Relaxed structures from a DFT study of interstitial H in amorphous Sn-Zn oxide (Sn:Zn = 1:2)

They can include metastable forms and reference structures, such as a clean host or a free molecule. Learned potentials proposed many of the starting structures, and made any amorphous part.

A periodic cell (HO88Sn22Zn44, charge -1), relaxed in HSE06:
155
Lattice="12.3162 0 0 0 12.3162 0 0 0 12.3162" pbc="T T T"
O 4.597 7.73 0.1
O 1.863 1.614 0.223
O 10.795 2.435 0.279
O 4.73 0.904 0.446
Zn 3.681 2.694 0.448
Zn 1.103 7.516 0.608
Zn 6.516 1.693 0.686
O 0.171 4.68 0.692
O 5.533 3.41 0.842
O 2.059 9.149 0.831
O 4.961 10.323 0.785
O 2.58 6.131 0.861
Sn 10.995 6.094 0.921
O 11.42 9.754 0.865
Zn 10.593 0.5 1.032
O 9.473 7.463 1.015
Sn 0.797 10.685 1.406
Sn 9.508 9.44 1.524
O 7.432 9.387 1.766
O 2.575 11.633 1.843
Sn 4.287 6.751 1.858
O 9.367 11.435 1.913
O 0.017 0.246 2.05
H 8.389 2.168 2.019
Zn 10.539 3.091 2.039
Sn 4.643 11.875 1.994
O 2.428 3.155 2.082
Zn 1.408 4.922 2.185
O 12.31 7.144 2.184
Sn 1.921 1.191 2.276
Sn 6.987 4.168 2.266
O 6.065 5.996 2.322
O 6.606 0.434 2.368
O 9.127 1.659 2.389
O 10.297 4.968 2.45
O 3.924 1.12 3.079
O 4.511 8.325 3.12
O 3.429 5.657 3.327
Zn 3.746 3.706 3.352
O 10.224 8.994 3.409
Sn 6.392 9.251 3.443
O 0.899 9.932 3.359
Sn 8.386 12.293 3.421
O 11.446 2.801 3.675
O 5.601 3.433 3.746
O 5.147 10.824 3.752
Sn 12.051 8.213 3.949
Zn 2.893 9.065 3.95
Zn 5.76 1.513 3.951
O 7.958 4.745 4.026
O 0.753 4.893 4.056
O 1.468 0.885 4.194
Zn 11.761 1.027 4.208
O 7.398 7.784 4.239
Sn 11.117 4.704 4.3
Zn 6.61 6.064 4.371
O 7.786 10.534 4.425
O 10.081 0.073 4.574
Zn 9.264 7.663 4.596
Zn 2.208 5.906 4.781
O 10.915 6.653 4.754
O 1.615 7.793 4.755
O 7.637 1.296 4.893
Zn 1.39 11.28 4.85
Zn 3.027 1.475 5.252
Zn 8.091 3.348 5.304
O 3.107 3.437 5.296
O 2.991 10.363 5.449
Zn 10.83 10.754 5.452
O 4.786 0.677 5.657
O 9.994 3.964 5.8
Zn 4.842 4.076 5.788
O 11.684 9.098 5.79
Sn 4.833 10.984 5.878
O 5.86 9.194 5.976
O 12.305 12.007 5.99
O 5.755 5.835 6.094
Zn 9.131 0.67 6.255
Sn 7.836 9.877 6.437
O 6.488 3.272 6.543
Zn 1.547 3.708 6.527
O 8.976 8.232 6.548
Zn 6.3 1.345 6.749
O 1.848 5.758 6.709
Zn 1.482 7.82 6.715
O 9.416 11.085 6.808
O 6.684 11.562 6.799
Zn 5.308 7.532 6.905
O 2.298 1.122 7.042
O 12.162 2.806 7.152
Sn 0.399 0.875 7.532
O 8.734 2.123 7.465
O 3.455 7.662 7.587
Zn 10.904 8.498 7.641
Sn 10.126 3.645 7.782
O 8.516 5.03 7.849
O 4.548 4.423 8.019
Sn 6.527 4.77 7.955
Zn 8.425 6.983 7.985
O 4.449 10.875 8.021
Zn 3.236 0.04 8.315
O 0.453 8.299 8.25
O 2.209 3.732 8.392
Sn 2.992 5.704 8.384
O 11.019 0.714 8.457
O 7.557 9.654 8.519
O 6.463 6.794 8.555
O 6.074 1.009 8.728
Zn 10.01 11.421 8.653
Zn 3.562 9.147 8.834
O 11.267 4.844 8.885
Sn 6.501 11.307 8.887
O 1.299 11.896 8.993
O 9.81 7.582 9.183
Zn 3.719 2.985 9.33
Zn 0.576 3.933 9.343
Zn 0.671 10.055 9.324
O 8.365 12.245 9.335
Sn 7.818 1.913 9.415
O 11.014 10.044 9.494
O 6.693 3.58 9.6
O 9.611 2.845 9.771
O 3.452 1.169 9.908
O 1.562 5.718 9.887
O 4.058 6.317 10.008
Zn 0.796 7.468 10.028
Zn 8.831 8.986 10.141
Zn 10.584 6.108 10.198
O 2.131 8.957 10.25
O 4.883 9.116 10.243
Zn 10.96 1.429 10.293
O 0.496 2.131 10.361
Sn 5.701 7.273 10.542
Sn 1.752 0.418 10.885
O 6.426 11.39 10.906
Zn 4.77 0.09 11.043
O 3.775 3.77 11.131
O 3.204 11.294 11.114
O 7.337 8.21 11.194
Zn 5.749 4.081 11.317
Zn 2.885 5.489 11.383
Zn 11.046 10.578 11.396
Zn 8.41 12.001 11.387
O 10.308 0.083 11.468
O 7.819 1.767 11.532
O 6.569 5.764 11.524
O 11.94 7.078 11.59
Zn 9.295 3.354 11.692
O 9.685 5.291 11.786
Sn 3.542 9.459 11.816
O 8.975 10.077 11.829
O 0.588 11.386 11.775
Zn 0.348 2.957 12.21
Zn 8.115 6.625 12.244
Zn 6.719 9.773 12.257

A periodic cell (HO88Sn22Zn44, charge -1), relaxed in r2SCAN:
155
Lattice="12.3162 0 0 0 12.3162 0 0 0 12.3162" pbc="T T T"
O 4.594 7.688 0.12
O 1.841 1.646 0.264
O 10.654 2.424 0.481
Zn 3.7 2.861 0.536
Zn 6.741 1.699 0.615
O 0.141 4.703 0.582
Zn 1.137 7.516 0.595
O 4.774 1.083 0.666
O 2.086 9.145 0.84
O 5.005 10.343 0.847
Zn 10.716 0.508 0.913
O 2.529 6.117 0.929
Sn 10.983 6.119 0.872
O 11.422 9.799 0.86
O 9.48 7.523 0.973
O 4.897 4.396 1.332
O 7.837 3.143 1.426
Sn 0.84 10.669 1.42
Sn 9.526 9.503 1.515
Sn 4.373 6.528 1.844
O 7.48 9.502 1.817
O 2.603 11.633 1.893
O 9.372 11.66 1.873
O 0.018 0.246 2.043
Zn 9.714 3.173 2.028
O 2.366 3.164 2.134
Zn 1.331 4.91 2.105
Sn 4.678 11.895 2.075
O 0.005 7.13 2.156
Sn 1.942 1.193 2.299
O 6.668 0.439 2.43
O 10.177 5.05 2.367
Sn 6.608 4.302 2.46
O 6.312 6.295 2.49
O 4.534 8.27 3.079
O 3.875 1.094 3.241
Zn 3.651 3.742 3.407
Sn 6.371 9.149 3.441
O 10.255 9.094 3.405
O 0.908 9.929 3.362
O 10.783 2.707 3.549
O 3.507 5.686 3.484
Sn 8.352 12.148 3.52
O 5.198 10.803 3.79
Zn 11.664 1.062 3.903
O 5.498 3.351 3.875
Sn 12.081 8.206 3.91
Zn 5.798 1.455 4.042
O 7.925 4.594 3.984
O 0.672 4.702 3.966
Zn 2.962 8.965 3.965
O 1.325 0.943 4.217
Sn 11.01 4.662 4.176
O 7.516 7.862 4.408
O 7.788 10.465 4.473
O 10.136 0.027 4.573
Zn 6.874 6.113 4.554
O 10.93 6.629 4.671
O 1.622 7.732 4.721
Zn 9.391 7.785 4.702
Zn 2.088 5.8 4.759
Zn 1.412 11.282 4.825
O 7.722 1.28 4.851
Zn 3.022 1.47 5.227
Zn 8.153 3.264 5.368
O 3.062 3.442 5.355
O 2.999 10.321 5.415
Zn 10.892 10.705 5.477
O 4.802 0.671 5.705
O 9.983 4.045 5.792
Zn 4.809 4.077 5.84
O 11.67 8.998 5.785
Sn 4.828 10.962 5.911
O 5.849 9.161 6.04
O 5.83 5.819 6.138
O 0.098 11.762 6.13
Zn 9.265 0.659 6.303
O 6.486 3.24 6.534
Sn 7.828 9.847 6.497
Zn 1.524 3.681 6.597
O 1.79 5.743 6.71
Zn 1.445 7.808 6.675
O 9.045 8.242 6.651
Zn 6.27 1.337 6.829
O 9.436 11.054 6.794
O 6.685 11.553 6.841
O 2.332 1.137 7.032
Zn 5.317 7.51 6.969
O 12.146 2.776 7.1
O 8.762 2.15 7.401
Sn 0.419 0.84 7.485
O 3.448 7.657 7.582
Zn 10.918 8.527 7.719
Sn 10.188 3.69 7.764
O 8.561 5.07 7.818
Sn 6.565 4.772 7.944
O 4.553 4.428 8.034
Zn 8.437 6.995 8.061
O 4.421 10.883 8.054
O 0.497 8.319 8.247
Zn 3.278 0.107 8.349
O 10.987 0.68 8.345
Sn 2.965 5.718 8.393
O 2.188 3.74 8.457
O 6.475 6.801 8.604
O 7.543 9.631 8.589
Zn 10.018 11.366 8.649
O 6.066 1.015 8.778
Zn 3.582 9.137 8.84
O 11.339 4.901 8.866
Sn 6.465 11.294 8.957
O 1.328 11.953 9.032
Zn 0.75 10.093 9.244
O 9.811 7.609 9.261
O 8.38 12.205 9.286
Sn 7.87 1.905 9.378
Zn 3.743 3.041 9.382
O 11.09 10.027 9.448
Zn 0.597 3.977 9.491
O 6.812 3.611 9.559
O 9.694 2.866 9.711
O 3.482 1.228 9.947
O 1.544 5.769 9.923
O 4.039 6.337 10.025
Zn 0.812 7.537 10.049
Zn 10.986 1.413 10.164
Zn 10.622 6.115 10.193
Zn 8.791 8.976 10.194
O 2.166 9.023 10.256
O 4.916 9.147 10.257
O 0.459 2.168 10.427
Sn 5.688 7.264 10.601
Sn 1.786 0.454 10.927
O 6.426 11.464 10.982
Zn 4.826 0.297 11.183
O 3.729 3.832 11.179
O 3.305 11.393 11.225
Zn 5.759 4.054 11.336
O 7.319 8.222 11.276
Zn 11.159 10.527 11.342
O 10.463 0.047 11.367
O 8.063 1.638 11.436
Zn 2.856 5.54 11.426
Zn 8.523 12.003 11.353
H 5.843 2.499 11.637
O 6.577 5.722 11.572
O 11.938 7.155 11.581
Zn 9.302 3.333 11.651
O 9.67 5.288 11.745
Sn 3.59 9.501 11.848
O 8.988 10.121 11.837
O 0.658 11.364 11.799
Zn 0.207 2.897 12.315
Zn 8.122 6.623 12.258
Zn 6.74 9.844 12.284

A periodic cell (HO88Sn22Zn44, charge -1), relaxed in HSE06:
155
Lattice="12.3162 0 0 0 12.3162 0 0 0 12.3162" pbc="T T T"
Zn 0.202 2.888 0.018
O 4.58 7.678 0.136
O 1.855 1.63 0.271
O 10.643 2.424 0.495
Zn 3.716 2.847 0.543
Zn 6.744 1.713 0.607
O 0.127 4.7 0.6
Zn 1.143 7.509 0.62
O 4.792 1.06 0.673
O 2.073 9.154 0.824
O 5.002 10.347 0.837
Zn 10.711 0.502 0.92
O 2.534 6.111 0.933
Sn 10.988 6.128 0.874
O 11.411 9.832 0.86
O 9.497 7.536 0.951
O 4.886 4.386 1.359
Sn 0.836 10.674 1.416
O 7.815 3.139 1.457
Sn 9.524 9.506 1.503
Sn 4.37 6.517 1.849
O 7.484 9.495 1.813
O 2.605 11.619 1.894
O 9.359 11.656 1.882
O 0.031 0.251 2.036
Zn 9.708 3.202 2.031
O 2.365 3.137 2.144
Zn 1.334 4.886 2.104
Sn 4.683 11.882 2.076
O 12.305 7.147 2.16
Sn 1.956 1.173 2.297
O 10.179 5.073 2.371
O 6.665 0.412 2.45
Sn 6.591 4.292 2.477
O 6.294 6.271 2.491
O 4.547 8.26 3.078
O 3.878 1.068 3.23
Zn 3.644 3.748 3.411
Sn 6.375 9.148 3.422
O 10.248 9.087 3.377
O 0.882 9.933 3.351
O 3.495 5.693 3.482
Sn 8.347 12.134 3.524
O 10.787 2.735 3.551
O 5.201 10.782 3.787
Zn 11.664 1.084 3.885
O 5.491 3.339 3.881
Sn 12.066 8.218 3.908
Zn 5.797 1.443 4.031
O 7.905 4.595 3.985
O 0.662 4.717 3.966
Zn 2.98 8.949 3.986
O 1.332 0.933 4.202
Sn 11.009 4.682 4.172
O 7.501 7.868 4.388
Zn 6.865 6.122 4.55
O 7.784 10.463 4.476
O 10.132 0.038 4.554
O 10.925 6.64 4.66
O 1.603 7.75 4.732
Zn 9.386 7.814 4.696
O 7.731 1.274 4.844
Zn 2.068 5.817 4.753
Zn 1.413 11.272 4.816
Zn 3.021 1.463 5.228
Zn 8.158 3.279 5.374
O 3.07 3.431 5.358
O 3.017 10.328 5.411
Zn 10.887 10.731 5.477
O 4.801 0.652 5.697
Zn 4.814 4.08 5.846
O 10.006 4.055 5.794
O 11.622 9.005 5.764
Sn 4.84 10.955 5.911
O 5.84 5.821 6.148
O 5.856 9.169 6.067
O 0.106 11.768 6.129
Zn 9.235 0.665 6.278
O 6.493 3.247 6.54
Sn 7.822 9.856 6.499
Zn 1.542 3.675 6.608
O 9.014 8.25 6.644
O 1.827 5.739 6.718
Zn 1.471 7.783 6.695
Zn 6.255 1.348 6.818
O 9.421 11.066 6.784
O 6.685 11.556 6.831
O 2.328 1.125 7.034
Zn 5.332 7.508 6.989
O 12.159 2.77 7.121
O 8.781 2.16 7.4
Sn 0.424 0.836 7.481
O 3.461 7.647 7.607
Zn 10.917 8.524 7.706
Sn 10.188 3.693 7.758
O 8.557 5.061 7.803
Sn 6.567 4.775 7.943
O 4.563 4.434 8.038
Zn 8.442 6.985 8.052
O 4.441 10.889 8.055
O 0.493 8.327 8.237
Zn 3.267 0.093 8.358
O 11.012 0.676 8.352
Sn 2.986 5.709 8.402
O 2.204 3.744 8.464
O 6.481 6.787 8.621
O 7.544 9.663 8.583
Zn 10.021 11.379 8.631
O 6.089 1.03 8.76
O 11.329 4.889 8.866
Zn 3.594 9.139 8.857
Sn 6.482 11.325 8.934
O 1.325 11.963 9.04
Zn 0.739 10.099 9.247
O 9.809 7.608 9.252
O 8.384 12.228 9.276
Sn 7.878 1.918 9.37
Zn 3.734 3.03 9.403
O 11.081 10.037 9.45
O 6.824 3.616 9.547
Zn 0.598 3.972 9.474
O 9.698 2.863 9.7
O 1.563 5.773 9.907
O 3.478 1.21 9.956
O 4.055 6.321 10.029
Zn 0.826 7.537 10.04
Zn 10.998 1.413 10.159
Zn 10.623 6.12 10.194
Zn 8.776 8.978 10.181
O 2.162 9.03 10.255
O 4.901 9.12 10.29
O 0.466 2.171 10.449
Sn 5.683 7.254 10.623
Sn 1.788 0.452 10.936
O 6.417 11.459 10.945
Zn 4.815 0.266 11.197
O 3.732 3.827 11.188
O 3.288 11.378 11.233
Zn 5.764 4.058 11.321
O 7.314 8.212 11.267
Zn 11.151 10.547 11.341
Zn 8.522 12.011 11.331
O 10.455 0.059 11.372
O 8.057 1.649 11.42
Zn 2.861 5.534 11.426
H 5.823 2.493 11.631
Zn 9.325 3.331 11.635
O 6.569 5.726 11.591
O 11.956 7.135 11.582
O 9.68 5.292 11.752
O 8.97 10.126 11.837
O 0.654 11.38 11.806
Sn 3.583 9.496 11.856
Zn 8.133 6.622 12.25
Zn 6.742 9.84 12.271

A periodic cell (HO88Sn22Zn44, charge -1), relaxed in r2SCAN:
155
Lattice="12.3162 0 0 0 12.3162 0 0 0 12.3162" pbc="T T T"
Zn 6.542 9.656 0.034
O 1.873 1.687 0.236
O 10.763 2.418 0.393
O 4.854 1.019 0.483
Zn 3.851 2.775 0.55
Zn 1.052 7.589 0.589
O 0.203 4.734 0.677
Zn 6.792 1.653 0.803
O 2.567 6.347 0.757
Zn 10.704 0.508 0.926
O 5.834 3.492 0.926
Sn 10.973 6.084 0.915
O 9.52 7.521 0.949
O 2.028 9.21 0.891
O 11.439 9.828 0.887
O 4.87 10.356 0.922
Sn 9.506 9.496 1.45
Sn 0.794 10.741 1.459
O 7.406 5.816 1.617
Sn 4.382 6.569 1.808
O 7.434 9.526 1.79
O 9.299 11.658 1.8
O 2.563 11.715 1.875
O 8.164 2.544 2.019
Sn 4.647 11.949 2.048
O -0.001 0.3 2.062
Zn 10.021 3.037 2.051
O 2.524 3.23 2.055
Zn 1.447 5.045 2.155
O 12.304 7.133 2.18
Sn 1.932 1.288 2.272
H 7.617 6.49 2.302
O 10.201 4.96 2.401
O 6.574 0.379 2.471
Sn 6.986 4.067 2.509
O 4.471 8.266 3.074
O 3.916 1.177 3.169
O 3.171 5.662 3.292
O 10.205 9.116 3.396
Sn 6.29 9.18 3.445
O 0.813 9.937 3.381
Zn 3.688 3.787 3.468
Sn 8.292 12.152 3.462
O 10.928 2.674 3.685
O 7.379 7.506 3.705
O 5.551 3.431 3.828
Zn 2.84 8.947 3.85
O 5.136 10.836 3.785
Sn 12 8.185 3.947
O 0.637 4.687 4.022
Zn 11.698 0.998 4.067
Zn 5.773 1.483 4.09
O 1.393 0.98 4.183
O 7.99 4.576 4.186
Sn 10.991 4.635 4.255
Zn 9.208 7.729 4.408
O 7.766 10.393 4.426
O 10.047 12.309 4.511
O 10.804 6.632 4.629
O 1.538 7.725 4.722
Zn 2.017 5.779 4.819
Zn 1.38 11.309 4.784
O 7.646 1.194 4.905
Zn 7.086 6.084 4.899
Zn 3.023 1.462 5.218
O 2.9 10.28 5.279
O 3.105 3.437 5.367
Zn 10.812 10.672 5.389
Zn 8.123 3.154 5.525
O 4.769 0.64 5.715
O 5.816 9.075 5.808
Zn 4.838 4.004 5.916
O 9.958 4.03 5.886
O 11.553 8.984 5.872
Sn 4.712 10.896 5.866
O 12.282 11.923 5.94
O 5.799 5.727 6.174
O 8.507 7.949 6.246
Zn 9.175 0.59 6.266
Sn 7.79 9.8 6.453
Zn 1.552 3.599 6.646
O 6.428 3.118 6.681
O 1.748 5.71 6.737
Zn 1.558 7.843 6.656
O 9.398 10.996 6.744
Zn 5.318 7.49 6.894
O 2.226 1.24 6.997
Zn 6.122 1.2 7.008
O 6.545 11.358 6.963
O 12.111 2.765 7.183
O 8.725 2.059 7.428
Sn 0.345 0.819 7.475
O 3.455 7.642 7.483
Sn 10.174 3.608 7.831
Zn 11.123 8.545 7.789
O 4.025 10.883 7.792
Zn 8.505 6.944 7.918
O 8.526 4.971 7.957
O 4.549 4.446 8.092
Sn 6.546 4.718 8.099
Zn 3.232 0.202 8.293
O 0.688 8.351 8.276
O 10.942 0.597 8.364
Sn 2.957 5.743 8.375
O 6.518 6.824 8.431
O 2.218 3.744 8.49
O 7.87 9.551 8.531
Zn 9.963 11.268 8.623
Zn 3.529 9.198 8.709
O 11.31 4.832 8.931
O 5.995 0.721 8.952
O 1.297 11.993 9.01
O 9.922 7.569 9.067
Sn 6.515 10.962 9.093
Zn 0.824 10.128 9.297
Sn 7.826 1.756 9.43
O 11.162 10.008 9.423
O 8.371 12.1 9.361
Zn 3.785 3.108 9.453
Zn 0.61 3.973 9.479
O 5.284 9.318 9.548
O 6.614 3.365 9.622
O 9.635 2.763 9.729
O 3.456 1.288 9.912
O 1.587 5.756 9.944
O 4.059 6.484 9.923
Zn 0.888 7.531 10.089
Zn 10.998 1.354 10.175
Zn 10.657 6.125 10.2
Zn 8.955 8.881 10.191
Sn 5.786 7.428 10.322
O 2.264 9.031 10.264
O 0.452 2.163 10.413
Sn 1.796 0.501 10.899
Zn 4.926 0.268 11.009
O 6.71 5.776 11.03
O 6.511 11.31 11.12
O 3.352 11.413 11.07
O 7.4 8.254 11.213
O 3.915 3.877 11.264
Zn 11.164 10.548 11.341
O 10.398 0.052 11.397
Zn 5.882 4.16 11.398
Zn 3.01 5.622 11.373
O 7.922 1.696 11.508
O 11.913 7.162 11.544
Zn 8.472 11.919 11.453
Zn 9.367 3.297 11.63
O 9.716 5.247 11.744
O 9.172 10.047 11.777
O 0.693 11.385 11.777
Sn 3.468 9.614 11.884
O 4.755 8.093 12.022
Zn 8.094 6.551 12.189
Zn 0.295 2.984 12.279

A periodic cell (HO88Sn22Zn44, charge -1), relaxed in HSE06:
155
Lattice="12.3162 0 0 0 12.3162 0 0 0 12.3162" pbc="T T T"
Zn 6.502 9.616 0.026
O 1.877 1.675 0.245
O 10.751 2.419 0.421
O 4.859 1.007 0.496
Zn 3.854 2.766 0.553
Zn 1.059 7.57 0.61
O 0.198 4.741 0.686
Zn 6.788 1.665 0.811
O 2.598 6.365 0.753
Zn 10.692 0.501 0.935
O 5.824 3.499 0.933
Sn 10.974 6.093 0.917
O 9.533 7.531 0.931
O 2.004 9.218 0.887
O 11.421 9.866 0.895
O 4.842 10.373 0.934
Sn 9.495 9.497 1.441
Sn 0.782 10.748 1.462
O 7.402 5.818 1.641
O 7.421 9.511 1.784
O 9.28 11.652 1.814
Sn 4.373 6.538 1.857
O 2.558 11.703 1.883
O 8.151 2.578 2.006
O 0.007 0.306 2.057
Zn 10.005 3.065 2.067
O 2.516 3.203 2.064
Sn 4.652 11.948 2.063
Zn 1.435 5.016 2.166
O 12.288 7.144 2.186
Sn 1.942 1.266 2.27
H 7.591 6.494 2.325
O 10.212 4.983 2.41
O 6.579 0.376 2.487
Sn 6.97 4.074 2.51
O 4.476 8.258 3.083
O 3.913 1.162 3.167
O 3.152 5.644 3.299
O 10.197 9.104 3.369
Sn 6.289 9.176 3.442
O 0.782 9.939 3.374
Zn 3.669 3.765 3.482
Sn 8.286 12.133 3.473
O 10.92 2.696 3.694
O 7.369 7.511 3.708
O 5.544 3.427 3.819
O 5.154 10.829 3.787
Sn 11.984 8.194 3.945
Zn 2.838 8.939 3.854
Zn 11.695 1.018 4.042
O 0.62 4.687 4.029
Zn 5.778 1.479 4.091
O 1.394 0.976 4.171
O 7.968 4.573 4.186
Sn 10.985 4.65 4.258
Zn 9.206 7.747 4.409
O 7.764 10.385 4.427
O 10.047 0.004 4.492
O 10.804 6.638 4.628
O 1.516 7.735 4.727
Zn 1.983 5.789 4.82
Zn 1.37 11.305 4.77
O 7.654 1.182 4.902
Zn 7.079 6.088 4.9
Zn 3.021 1.446 5.225
O 2.911 10.297 5.238
O 3.117 3.418 5.376
Zn 10.812 10.693 5.392
Zn 8.127 3.164 5.532
O 4.773 0.618 5.712
O 5.816 9.077 5.806
Zn 4.846 4.009 5.918
O 9.977 4.035 5.89
O 11.518 8.985 5.852
Sn 4.709 10.882 5.866
O 12.288 11.928 5.946
O 5.8 5.727 6.182
O 8.487 7.953 6.243
Zn 9.171 0.601 6.251
Sn 7.787 9.799 6.449
O 6.429 3.115 6.684
Zn 1.574 3.581 6.668
O 1.779 5.7 6.747
Zn 1.582 7.821 6.668
O 9.378 11.01 6.719
Zn 5.332 7.495 6.914
O 2.206 1.25 7.002
Zn 6.113 1.194 7.008
O 6.529 11.326 6.976
O 12.108 2.759 7.213
O 8.738 2.066 7.432
Sn 0.338 0.817 7.475
O 3.463 7.628 7.494
O 3.957 10.88 7.749
Sn 10.172 3.604 7.831
Zn 11.136 8.541 7.787
O 8.525 4.953 7.934
Zn 8.525 6.928 7.908
O 4.561 4.446 8.102
Sn 6.552 4.707 8.09
Zn 3.208 0.197 8.298
O 0.697 8.37 8.269
O 10.948 0.581 8.362
Sn 2.981 5.74 8.381
O 6.544 6.793 8.431
O 2.233 3.752 8.503
O 7.949 9.59 8.521
Zn 9.95 11.257 8.603
Zn 3.545 9.202 8.718
O 6.023 0.717 8.939
O 11.3 4.811 8.94
O 1.281 12.015 9.022
O 9.938 7.552 9.059
Sn 6.564 10.96 9.085
Zn 0.82 10.141 9.303
Sn 7.827 1.761 9.435
O 5.368 9.287 9.387
O 11.157 10.01 9.428
O 8.378 12.117 9.37
Zn 3.785 3.103 9.47
Zn 0.614 3.972 9.468
O 6.636 3.375 9.617
O 9.629 2.754 9.728
O 3.455 1.278 9.919
O 1.612 5.768 9.928
O 4.085 6.491 9.915
Zn 0.904 7.536 10.079
Zn 11.003 1.346 10.163
Zn 10.662 6.116 10.21
Zn 8.98 8.878 10.189
Sn 5.81 7.441 10.29
O 2.272 9.046 10.267
O 0.453 2.165 10.435
Sn 1.794 0.51 10.905
Zn 4.924 0.241 11.025
O 6.687 5.797 11.054
O 6.492 11.278 11.094
O 3.339 11.412 11.066
O 7.421 8.246 11.184
O 3.913 3.877 11.271
Zn 11.157 10.568 11.345
O 10.396 0.065 11.404
Zn 5.873 4.176 11.401
Zn 3.033 5.638 11.366
Zn 8.47 11.916 11.448
O 7.905 1.679 11.501
O 11.934 7.147 11.546
Zn 9.381 3.289 11.626
O 9.723 5.247 11.759
O 9.171 10.053 11.783
O 0.701 11.396 11.784
O 4.797 8.205 11.932
Sn 3.437 9.639 11.905
Zn 8.086 6.553 12.203
Zn 0.282 2.972 12.303
